Relaxed structures from a DFT study of Cr on W's site at the 1/2⟨111⟩ edge dislocation in W (Im-3m)

They can include metastable forms and reference structures, such as a clean host or a free molecule. Learned potentials proposed many of the starting structures, and made any amorphous part.

The defect in the dipole's cell (CrW608), relaxed in PBEsol with the first 429 atoms held:
609
Lattice="39.8148 0 0 0.4843 31.2347 -2.5757 0 0 7.7272" pbc="T T T"
W 0.711 15.689 -1.291
W 3.355 15.82 -1.294
W 16.659 15.759 -1.286
W 6.01 15.929 -1.294
W 14.012 15.882 -1.284
W 8.679 15.984 -1.291
W 11.351 15.967 -1.287
W 27.293 19.743 -1.307
W 29.903 19.706 -1.28
W 32.508 19.807 -1.268
W 24.691 19.888 -1.308
W 22.074 20.048 -1.298
W 35.114 19.969 -1.275
W 37.748 20.111 -1.284
W 0.592 20.234 -1.29
W 19.429 20.182 -1.291
W 3.272 20.339 -1.292
W 16.762 20.297 -1.286
W 5.967 20.417 -1.292
W 11.377 20.444 -1.288
W 14.076 20.389 -1.286
W 8.672 20.455 -1.29
W 28.317 24.322 -1.302
W 25.301 24.433 -1.316
W 34.634 24.493 -1.264
W 22.467 24.559 -1.307
W 37.432 24.606 -1.277
W 0.388 24.712 -1.285
W 19.688 24.675 -1.297
W 3.152 24.807 -1.289
W 16.925 24.777 -1.291
W 5.909 24.88 -1.291
W 8.663 24.918 -1.29
W 11.415 24.911 -1.289
W 14.168 24.861 -1.289
W 28.538 28.661 -1.29
W 31.413 28.692 -1.287
W 25.661 28.755 -1.287
W 34.294 28.822 -1.287
W 22.781 28.905 -1.29
W 19.92 29.047 -1.291
W 37.164 28.962 -1.287
W 40.011 29.091 -1.287
W 3.028 29.21 -1.289
W 17.08 29.177 -1.29
W 5.849 29.31 -1.29
W 14.257 29.289 -1.29
W 8.653 29.368 -1.291
W 11.45 29.361 -1.29
W 31.744 24.36 -1.244
W 5.374 9.097 -0.057
W 7.901 9.272 -0.063
W 26.541 22.045 -0.076
W 0.574 0.068 -0.001
W 17.627 0.074 -0.002
W 3.426 0.197 -0.001
W 14.772 0.211 -0.003
W 6.273 0.311 -0.003
W 11.928 0.324 0
W 9.102 0.365 -0.002
W 37.372 4.295 -0.003
W 0.37 4.408 -0.006
W 3.21 4.536 -0.01
W 14.991 4.553 0.006
W 6.105 4.687 -0.01
W 12.079 4.715 -0.001
W 9.093 4.819 0
W 37.193 8.722 -0.002
W 39.901 8.827 -0.008
W 2.76 8.949 -0.023
W 10.375 9.293 0.041
W 37.052 13.234 0.002
W 39.701 13.363 0
W 2.523 13.502 -0.004
W 5.157 13.643 -0.005
W 7.801 13.742 -0.004
W 13.098 13.666 0.002
W 10.452 13.753 0
W 34.318 17.644 0.003
W 36.952 17.787 0.001
W 18.472 17.949 0.001
W 39.592 17.923 -0.003
W 2.43 18.047 -0.005
W 5.097 18.148 -0.005
W 15.82 18.071 0.002
W 7.779 18.21 -0.003
W 10.468 18.217 0
W 13.151 18.166 0.002
W 29.042 21.943 -0.008
W 23.981 22.227 -0.038
W 34.084 22.199 0.041
W 36.724 22.337 0.015
W 21.334 22.366 -0.014
W 18.644 22.481 -0.005
W 39.41 22.452 0.003
W 2.308 22.552 -0.002
W 5.031 22.632 -0.004
W 15.933 22.578 -0.001
W 7.758 22.681 -0.003
W 10.486 22.687 -0.001
W 13.212 22.651 0
W 27.516 26.477 0.012
W 30.499 26.459 -0.01
W 24.566 26.638 -0.007
W 33.462 26.607 0.008
W 21.699 26.785 -0.009
W 36.336 26.751 0.008
W 18.875 26.91 -0.005
W 39.164 26.873 0.003
W 2.158 26.983 0
W 16.072 27.02 -0.002
W 4.952 27.076 -0.002
W 7.733 27.134 -0.003
W 10.508 27.145 -0.002
W 13.285 27.104 -0.001
W 33.269 30.965 0
W 36.119 31.087 -0.002
W 38.972 31.217 -0.001
W 12.895 9.13 0.063
W 31.534 22.019 0.076
W 7.845 6.914 1.249
W 36.509 2.071 1.286
W 39.346 2.193 1.285
W 2.385 2.325 1.284
W 13.895 2.44 1.286
W 5.261 2.468 1.286
W 8.141 2.579 1.282
W 11.014 2.568 1.288
W 36.365 6.465 1.286
W 39.13 6.564 1.281
W 2.091 6.674 1.271
W 4.908 6.789 1.259
W 14.248 6.765 1.31
W 11.331 6.902 1.325
W 36.219 10.936 1.29
W 38.894 11.047 1.287
W 1.731 11.175 1.279
W 4.355 11.326 1.27
W 14.775 11.3 1.302
W 6.958 11.479 1.267
W 9.565 11.543 1.288
W 12.173 11.461 1.306
W 36.124 15.464 1.291
W 38.766 15.598 1.287
W 1.592 15.734 1.284
W 14.896 15.844 1.292
W 4.239 15.86 1.281
W 12.24 15.945 1.29
W 6.899 15.955 1.283
W 9.57 15.986 1.287
W 28.16 19.714 1.275
W 30.771 19.728 1.302
W 25.556 19.831 1.266
W 33.374 19.86 1.307
W 22.949 19.998 1.275
W 35.988 20.02 1.298
W 20.313 20.139 1.283
W 38.631 20.154 1.289
W 1.483 20.271 1.284
W 17.653 20.261 1.288
W 4.169 20.369 1.283
W 6.868 20.435 1.285
W 12.278 20.431 1.289
W 14.973 20.361 1.29
W 9.574 20.457 1.287
W 29.625 24.324 1.299
W 26.275 24.381 1.25
W 32.724 24.407 1.321
W 23.402 24.52 1.266
W 35.573 24.531 1.308
W 20.612 24.637 1.277
W 38.357 24.643 1.295
W 1.309 24.746 1.289
W 17.845 24.745 1.283
W 4.072 24.835 1.286
W 15.086 24.836 1.286
W 6.828 24.898 1.285
W 9.58 24.921 1.286
W 12.332 24.899 1.287
W 26.622 28.713 1.289
W 29.496 28.659 1.29
W 32.372 28.73 1.287
W 23.739 28.855 1.287
W 35.253 28.87 1.289
W 20.871 29.001 1.285
W 38.115 29.006 1.289
W 1.141 29.131 1.288
W 18.025 29.135 1.285
W 3.97 29.246 1.286
W 6.786 29.336 1.285
W 12.383 29.343 1.285
W 15.196 29.255 1.286
W 9.586 29.374 1.285
W 3.644 8.994 2.544
W 6.228 9.16 2.504
W 8.746 9.3 2.54
W 27.375 21.99 2.507
W 24.843 22.174 2.525
W 18.579 0.028 2.575
W 1.525 0.112 2.575
W 4.377 0.238 2.574
W 15.724 0.166 2.573
W 7.218 0.338 2.571
W 12.874 0.291 2.574
W 10.042 0.362 2.574
W 35.505 4.226 2.575
W 38.308 4.331 2.572
W 1.313 4.449 2.568
W 4.167 4.583 2.566
W 7.089 4.737 2.574
W 13.058 4.661 2.581
W 10.076 4.81 2.566
W 38.098 8.755 2.572
W 0.982 8.865 2.564
W 13.754 9.07 2.625
W 11.222 9.255 2.642
W 37.936 13.276 2.577
W 0.766 13.408 2.574
W 3.401 13.55 2.571
W 13.976 13.623 2.578
W 6.037 13.683 2.571
W 11.336 13.732 2.577
W 8.685 13.758 2.573
W 32.56 17.559 2.578
W 35.196 17.692 2.578
W 37.831 17.834 2.575
W 19.353 17.905 2.576
W 0.66 17.966 2.572
W 16.705 18.033 2.577
W 3.317 18.084 2.57
W 14.043 18.138 2.578
W 5.99 18.174 2.571
W 8.675 18.219 2.573
W 11.364 18.205 2.576
W 29.852 21.943 2.608
W 32.369 22.081 2.645
W 34.953 22.248 2.605
W 22.222 22.323 2.556
W 19.544 22.444 2.569
W 37.614 22.377 2.585
W 0.498 22.487 2.577
W 16.838 22.548 2.574
W 3.215 22.581 2.572
W 14.12 22.63 2.576
W 5.939 22.653 2.572
W 8.667 22.688 2.573
W 11.395 22.68 2.575
W 28.518 26.434 2.583
W 31.505 26.505 2.575
W 25.536 26.583 2.568
W 22.649 26.739 2.566
W 34.427 26.659 2.583
W 37.282 26.793 2.581
W 19.814 26.871 2.57
W 40.102 26.911 2.577
W 3.09 27.016 2.574
W 17.005 26.986 2.572
W 5.88 27.1 2.573
W 8.658 27.144 2.573
W 11.433 27.137 2.574
W 14.212 27.08 2.574
W 34.218 31.004 2.575
W 37.07 31.13 2.574
W 3.022 6.712 3.841
W 5.87 6.835 3.829
W 5.223 11.382 3.842
W 7.826 11.514 3.846
W 26.424 19.783 3.842
W 23.821 19.945 3.847
W 27.263 24.342 3.824
W 24.346 24.479 3.839
W 21.538 24.598 3.849
W 34.625 1.996 3.863
W 37.454 2.111 3.861
W 0.48 2.236 3.86
W 3.342 2.372 3.86
W 14.856 2.39 3.862
W 6.223 2.512 3.862
W 11.973 2.532 3.86
W 9.099 2.584 3.859
W 37.286 6.497 3.86
W 0.238 6.599 3.854
W 8.96 6.919 3.85
W 12.319 6.864 3.899
W 37.113 10.971 3.865
W 39.78 11.088 3.86
W 2.609 11.222 3.852
W 13.041 11.413 3.883
W 10.437 11.53 3.874
W 34.358 15.382 3.868
W 37.005 15.508 3.865
W 39.646 15.643 3.862
W 2.473 15.778 3.858
W 15.778 15.802 3.867
W 5.124 15.897 3.857
W 13.127 15.916 3.867
W 7.788 15.974 3.86
W 10.46 15.981 3.864
W 29.031 19.7 3.86
W 31.639 19.763 3.882
W 34.242 19.916 3.879
W 21.195 20.095 3.856
W 36.866 20.067 3.87
W 18.542 20.222 3.863
W 39.518 20.195 3.863
W 2.377 20.306 3.859
W 15.868 20.331 3.865
W 5.068 20.395 3.859
W 7.77 20.447 3.861
W 13.178 20.412 3.865
W 10.476 20.453 3.863
W 30.748 24.329 3.899
W 33.686 24.453 3.89
W 36.505 24.568 3.879
W 18.767 24.71 3.857
W 39.28 24.678 3.868
W 2.231 24.778 3.863
W 16.005 24.808 3.861
W 4.99 24.859 3.861
W 7.746 24.911 3.861
W 10.498 24.919 3.862
W 13.25 24.882 3.862
W 27.58 28.676 3.862
W 30.454 28.664 3.868
W 24.7 28.804 3.863
W 33.333 28.774 3.864
W 36.209 28.917 3.865
W 21.824 28.954 3.861
W 39.063 29.049 3.864
W 18.971 29.092 3.86
W 2.086 29.171 3.863
W 16.137 29.217 3.861
W 4.91 29.28 3.861
W 13.319 29.319 3.861
W 7.72 29.356 3.861
W 10.518 29.371 3.861
W 16.676 0.12 5.149
W 5.325 0.277 5.149
W 13.822 0.253 5.149
W 8.161 0.356 5.148
W 36.438 4.259 5.149
W 39.246 4.369 5.146
W 2.259 4.491 5.142
W 5.133 4.634 5.141
W 11.078 4.768 5.137
W 39.001 8.79 5.146
W 1.873 8.905 5.135
W 4.513 9.043 5.108
W 7.064 9.223 5.073
W 1.645 13.455 5.149
W 4.278 13.598 5.146
W 6.918 13.717 5.147
W 38.711 17.879 5.149
W 1.544 18.008 5.147
W 4.206 18.118 5.146
W 6.884 18.195 5.147
W 28.222 21.951 5.107
W 25.703 22.115 5.086
W 23.107 22.277 5.124
W 20.442 22.406 5.141
W 17.742 22.515 5.148
W 4.122 22.608 5.147
W 6.848 22.669 5.148
W 29.501 26.424 5.149
W 23.604 26.691 5.143
W 20.755 26.829 5.144
W 17.939 26.949 5.147
W 6.806 27.119 5.148
W 9.583 27.148 5.149
W 15.141 27.052 5.149
W 39.438 0.025 5.15
W 2.475 0.155 5.151
W 10.984 0.347 5.151
W 14.028 4.606 5.156
W 8.095 4.783 5.159
W 12.057 9.2 5.225
W 9.556 9.3 5.156
W 36.167 13.195 5.154
W 38.819 13.319 5.152
W 14.854 13.577 5.154
W 12.218 13.703 5.154
W 9.568 13.762 5.15
W 33.439 17.599 5.154
W 36.074 17.739 5.153
W 17.589 17.992 5.153
W 14.932 18.106 5.154
W 9.572 18.221 5.15
W 12.259 18.189 5.153
W 30.696 21.97 5.212
W 33.223 22.145 5.207
W 35.836 22.293 5.172
W 38.511 22.415 5.157
W 1.403 22.52 5.151
W 15.027 22.606 5.151
W 9.577 22.69 5.15
W 12.304 22.668 5.151
W 26.515 26.529 5.15
W 32.489 26.555 5.159
W 35.384 26.706 5.16
W 38.225 26.834 5.155
W 1.223 26.947 5.152
W 4.022 27.047 5.15
W 12.358 27.123 5.15
W 32.322 30.931 5.152
W 35.168 31.045 5.15
W 38.021 31.173 5.15
W 35.567 2.032 6.438
W 38.399 2.151 6.436
W 1.431 2.28 6.436
W 15.814 2.339 6.439
W 4.301 2.42 6.437
W 12.933 2.49 6.436
W 7.182 2.55 6.436
W 10.057 2.582 6.439
W 38.208 6.53 6.435
W 1.163 6.636 6.426
W 3.961 6.749 6.413
W 6.849 6.882 6.393
W 38.005 11.008 6.439
W 0.849 11.131 6.433
W 3.483 11.273 6.424
W 6.089 11.435 6.417
W 8.694 11.537 6.429
W 35.241 15.422 6.443
W 37.886 15.553 6.44
W 13.293 6.811 6.466
W 10.273 6.922 6.451
W 13.906 11.357 6.457
W 11.304 11.501 6.455
W 19.299 15.62 -1.288
W 26.236 4.128 -0.001
W 29.008 4.1 -0.001
W 31.786 4.125 0.001
W 23.459 4.2 -0.002
W 34.572 4.196 0
W 20.661 4.298 0.002
W 17.843 4.416 0.005
W 23.581 8.638 -0.009
W 26.281 8.576 -0.024
W 29.008 8.553 -0.002
W 31.742 8.573 0.001
W 34.471 8.634 0.002
W 20.862 8.728 0.001
W 18.159 8.838 0.008
W 15.491 8.968 0.026
W 26.335 13.047 -0.004
W 29.02 13.017 -0.001
W 31.709 13.045 0.002
W 23.667 13.13 -0.005
W 34.389 13.123 0.003
W 21.01 13.248 -0.003
W 18.366 13.383 -0.001
W 15.732 13.527 0.002
W 26.378 17.538 -0.004
W 29.027 17.479 -0.001
W 31.678 17.524 0.003
W 23.743 17.666 -0.004
W 21.112 17.811 -0.001
W 27.61 30.898 -0.001
W 30.433 30.888 0.001
W 24.773 30.994 0
W 21.921 31.125 0
W 25.276 1.929 1.288
W 28.075 1.877 1.289
W 30.873 1.889 1.288
W 22.46 2.031 1.288
W 33.683 1.963 1.288
W 19.626 2.154 1.289
W 16.772 2.291 1.288
W 28.091 6.33 1.288
W 30.845 6.334 1.289
W 22.598 6.441 1.289
W 25.346 6.371 1.287
W 33.602 6.384 1.288
W 19.834 6.535 1.292
W 17.061 6.646 1.301
W 25.418 10.821 1.285
W 28.114 10.785 1.287
W 30.821 10.794 1.289
W 33.525 10.846 1.291
W 22.734 10.908 1.284
W 20.058 11.02 1.287
W 17.404 11.148 1.293
W 25.469 15.323 1.283
W 28.134 15.257 1.286
W 30.806 15.267 1.29
W 33.472 15.344 1.292
W 22.819 15.438 1.283
W 20.179 15.574 1.286
W 17.54 15.713 1.29
W 27.159 4.114 2.578
W 29.933 4.103 2.577
W 32.713 4.144 2.576
W 24.386 4.171 2.576
W 21.596 4.263 2.578
W 18.785 4.375 2.58
W 15.947 4.505 2.583
W 24.487 8.613 2.597
W 27.188 8.563 2.582
W 29.92 8.555 2.577
W 32.652 8.59 2.578
W 21.769 8.695 2.578
W 35.379 8.661 2.577
W 19.057 8.8 2.582
W 16.377 8.921 2.594
W 27.228 13.029 2.576
W 29.917 13.02 2.577
W 24.555 13.097 2.573
W 32.604 13.067 2.578
W 21.894 13.206 2.573
W 35.278 13.157 2.579
W 19.246 13.337 2.574
W 16.609 13.478 2.577
W 27.26 17.509 2.572
W 29.911 17.483 2.576
W 24.621 17.618 2.571
W 21.989 17.764 2.573
W 28.552 30.883 2.576
W 31.377 30.905 2.578
W 25.721 30.955 2.575
W 22.872 31.08 2.576
W 20.017 31.217 2.575
W 26.211 1.905 3.865
W 29.008 1.872 3.865
W 31.808 1.908 3.864
W 23.401 1.993 3.864
W 20.573 2.112 3.864
W 17.726 2.244 3.864
W 29.006 6.328 3.866
W 31.763 6.347 3.865
W 23.522 6.42 3.87
W 26.252 6.371 3.875
W 34.522 6.408 3.864
W 20.758 6.502 3.868
W 17.988 6.608 3.873
W 15.195 6.725 3.884
W 26.307 10.787 3.873
W 29.013 10.78 3.865
W 31.722 10.806 3.865
W 23.632 10.869 3.865
W 34.424 10.873 3.867
W 20.949 10.979 3.863
W 18.287 11.104 3.867
W 15.65 11.246 3.875
W 26.356 15.294 3.86
W 29.024 15.253 3.863
W 31.696 15.286 3.867
W 23.701 15.397 3.858
W 21.059 15.528 3.861
W 18.42 15.667 3.864
W 28.077 8.555 5.15
W 25.445 13.066 5.148
W 22.78 13.166 5.148
W 20.127 13.292 5.149
W 28.143 17.488 5.149
W 25.499 17.575 5.147
W 22.866 17.714 5.148
W 28.083 4.104 5.151
W 30.859 4.111 5.152
W 22.528 4.229 5.152
W 25.311 4.151 5.151
W 33.642 4.168 5.151
W 19.724 4.336 5.155
W 16.898 4.46 5.158
Cr 25.384 8.594 5.15
W 30.828 8.562 5.153
W 33.56 8.61 5.153
W 22.696 8.664 5.152
W 36.286 8.69 5.151
W 19.962 8.763 5.154
W 17.268 8.878 5.164
W 14.618 9.017 5.188
W 28.124 13.02 5.15
W 30.814 13.03 5.153
W 33.497 13.093 5.154
W 17.487 13.43 5.152
W 30.795 17.499 5.153
W 20.233 17.859 5.151
W 26.666 30.922 5.15
W 29.492 30.879 5.152
W 23.823 31.035 5.152
W 20.969 31.171 5.152
W 27.144 1.886 6.44
W 29.94 1.877 6.44
W 32.745 1.933 6.439
W 24.339 1.96 6.439
W 21.517 2.07 6.44
W 18.677 2.198 6.441
W 27.17 6.345 6.434
W 29.926 6.328 6.439
W 24.44 6.408 6.427
W 32.683 6.363 6.44
W 35.442 6.435 6.438
W 21.681 6.472 6.44
W 18.913 6.571 6.447
W 24.529 10.829 6.426
W 27.208 10.785 6.433
W 29.917 10.785 6.439
W 32.625 10.824 6.442
W 21.843 10.94 6.435
W 35.322 10.903 6.442
W 19.172 11.06 6.44
W 16.525 11.195 6.448
W 27.244 15.273 6.436
W 29.915 15.256 6.441
W 32.585 15.312 6.443
W 24.584 15.357 6.434
W 21.939 15.482 6.436
W 16.13 6.685 6.456

The defect in the perfect supercell (CrW215), relaxed in PBEsol with the first 40 atoms held:
216
Lattice="21.8559 0 0 10.9279 20.0759 3.8636 0 0 7.7272" pbc="T T T"
W 13.66 0 0
W 14.571 0 2.576
W 14.571 8.923 2.576
W 9.107 13.384 2.576
W 11.839 13.384 2.576
W 14.571 13.384 2.576
W 17.303 13.384 2.576
W 13.66 2.231 3.864
W 13.66 6.692 3.864
W 13.66 11.153 3.864
W 21.856 15.615 3.864
W 24.588 15.615 3.864
W 27.32 15.615 3.864
W 12.749 0 5.152
W 12.749 8.923 5.152
W 10.017 13.384 5.152
W 12.749 13.384 5.152
W 15.481 13.384 5.152
W 18.213 13.384 5.152
W 23.677 17.845 5.152
W 26.409 17.845 5.152
W 11.839 11.153 6.439
W 14.571 11.153 6.439
W 20.035 15.615 6.439
W 22.767 15.615 6.439
W 25.499 15.615 6.439
W 28.231 15.615 6.439
W 13.66 8.923 7.727
W 10.928 13.384 7.727
W 13.66 13.384 7.727
W 16.392 13.384 7.727
W 24.588 17.845 7.727
W 12.749 11.153 9.015
W 15.481 11.153 9.015
W 20.945 15.615 9.015
W 23.677 15.615 9.015
W 26.409 15.615 9.015
W 29.141 15.615 9.015
W 22.767 17.845 10.303
W 25.499 17.845 10.303
W 8.193 0.003 0
W 10.927 0.001 0
W 16.394 0.001 0
W 19.127 0.003 0
W 4.543 2.243 1.284
W 7.279 2.235 1.287
W 10.014 2.232 1.288
W 12.748 2.232 1.288
W 15.483 2.231 1.288
W 18.218 2.233 1.288
W 20.955 2.237 1.286
W 1.832 2.256 1.277
W 7.279 6.689 1.287
W 10.014 6.691 1.288
W 12.748 6.691 1.288
W 15.483 6.692 1.288
W 18.218 6.69 1.288
W 20.955 6.686 1.286
W 0.914 0.008 2.574
W 3.641 0.008 2.575
W 6.371 0.005 2.576
W 9.104 0.002 2.576
W 11.838 0.001 2.576
W 17.305 0.002 2.576
W 20.038 0.004 2.575
W 3.632 4.461 2.553
W 6.364 4.462 2.574
W 9.102 4.461 2.576
W 11.837 4.462 2.576
W 14.572 4.462 2.576
W 17.306 4.461 2.576
W 20.042 4.462 2.575
W 22.778 4.461 2.569
W 6.371 8.918 2.575
W 9.104 8.921 2.576
W 11.838 8.922 2.576
W 17.305 8.921 2.576
W 20.038 8.919 2.575
W 22.77 8.914 2.574
W 25.497 8.915 2.575
W 20.035 13.383 2.576
W 22.767 13.383 2.576
W 25.498 13.382 2.576
W 28.23 13.383 2.576
W 2.732 2.241 3.865
W 5.458 2.236 3.864
W 8.192 2.233 3.864
W 10.926 2.232 3.864
W 16.394 2.232 3.864
W 19.128 2.233 3.863
W 21.862 2.236 3.864
W 5.458 6.687 3.864
W 8.192 6.69 3.864
W 10.926 6.691 3.864
W 16.394 6.691 3.864
W 19.128 6.69 3.863
W 21.862 6.687 3.864
W 24.588 6.682 3.863
W 21.858 11.149 3.863
W 24.588 11.149 3.863
W 27.318 11.149 3.864
W 8.194 11.152 3.864
W 10.927 11.153 3.864
W 16.393 11.153 3.864
W 19.126 11.152 3.864
W 10.929 15.617 3.864
W 13.66 15.617 3.864
W 16.391 15.617 3.864
W 19.123 15.616 3.864
W 30.052 15.616 3.864
W 1.823 0.008 5.152
W 4.55 0.009 5.154
W 7.282 0.004 5.152
W 10.015 0.002 5.152
W 15.482 0.001 5.152
W 18.216 0.002 5.151
W 20.949 0.005 5.152
W 4.542 4.462 5.159
W 7.278 4.461 5.152
W 10.014 4.462 5.152
W 12.748 4.461 5.152
W 15.483 4.462 5.152
W 18.218 4.462 5.152
W 20.956 4.461 5.154
W 23.688 4.462 5.174
W 7.282 8.919 5.152
W 10.015 8.921 5.152
W 15.483 8.922 5.152
W 18.216 8.921 5.152
W 20.95 8.918 5.152
W 23.679 8.915 5.152
W 26.406 8.915 5.154
W 7.285 13.383 5.152
W 20.946 13.383 5.151
W 23.678 13.382 5.151
W 26.409 13.382 5.151
W 10.019 17.848 5.152
W 15.48 17.849 5.152
W 18.211 17.848 5.152
W 20.944 17.847 5.152
W 29.143 17.847 5.152
W 12.75 17.85 5.151
W 6.365 2.237 6.442
W 9.102 2.232 6.44
W 11.837 2.231 6.44
W 14.572 2.231 6.44
W 17.306 2.232 6.439
W 20.041 2.234 6.441
W 22.777 2.244 6.445
W 6.365 6.686 6.442
W 9.102 6.69 6.44
W 11.837 6.691 6.44
W 14.572 6.691 6.44
W 17.306 6.691 6.439
W 20.041 6.689 6.441
W 22.777 6.679 6.444
W 22.768 11.15 6.439
W 25.498 11.149 6.44
W 6.373 11.151 6.439
W 9.105 11.152 6.439
W 17.304 11.152 6.44
W 20.037 11.151 6.439
W 9.107 15.616 6.439
W 11.839 15.617 6.44
W 14.57 15.617 6.44
W 17.302 15.616 6.44
W 3.632 2.256 6.452
W 3.633 6.668 6.451
W 0.004 0.006 7.728
W 2.732 0.011 7.728
W 5.46 0.006 7.727
Cr 2.732 4.462 7.728
W 5.433 4.462 7.726
W 8.187 4.461 7.728
W 10.924 4.462 7.727
W 13.66 4.462 7.728
W 16.396 4.461 7.728
W 19.133 4.462 7.727
W 21.887 4.462 7.729
W 5.46 8.917 7.727
W 8.193 8.92 7.727
W 10.926 8.922 7.728
W 16.394 8.922 7.727
W 19.127 8.92 7.727
W 21.86 8.917 7.728
W 24.588 8.912 7.727
W 8.196 13.383 7.727
W 19.125 13.383 7.727
W 21.857 13.382 7.727
W 24.588 13.382 7.727
W 27.319 13.382 7.727
W 10.93 17.85 7.727
W 13.66 17.85 7.728
W 16.39 17.85 7.728
W 19.122 17.847 7.727
W 21.855 17.846 7.727
W 27.321 17.846 7.727
W 30.054 17.847 7.728
W 4.543 6.679 9.01
W 23.688 6.667 9.003
W 23.678 11.149 9.015
W 7.284 11.151 9.015
W 10.016 11.152 9.015
W 18.215 11.152 9.015
W 20.947 11.15 9.015
W 26.408 11.15 9.015
W 10.018 15.616 9.015
W 12.75 15.617 9.015
W 15.481 15.617 9.015
W 18.213 15.616 9.015
W 11.84 17.849 10.303
W 17.301 17.849 10.303
W 20.033 17.847 10.303
W 28.232 17.847 10.303
W 30.964 17.848 10.303
W 14.57 17.85 10.304
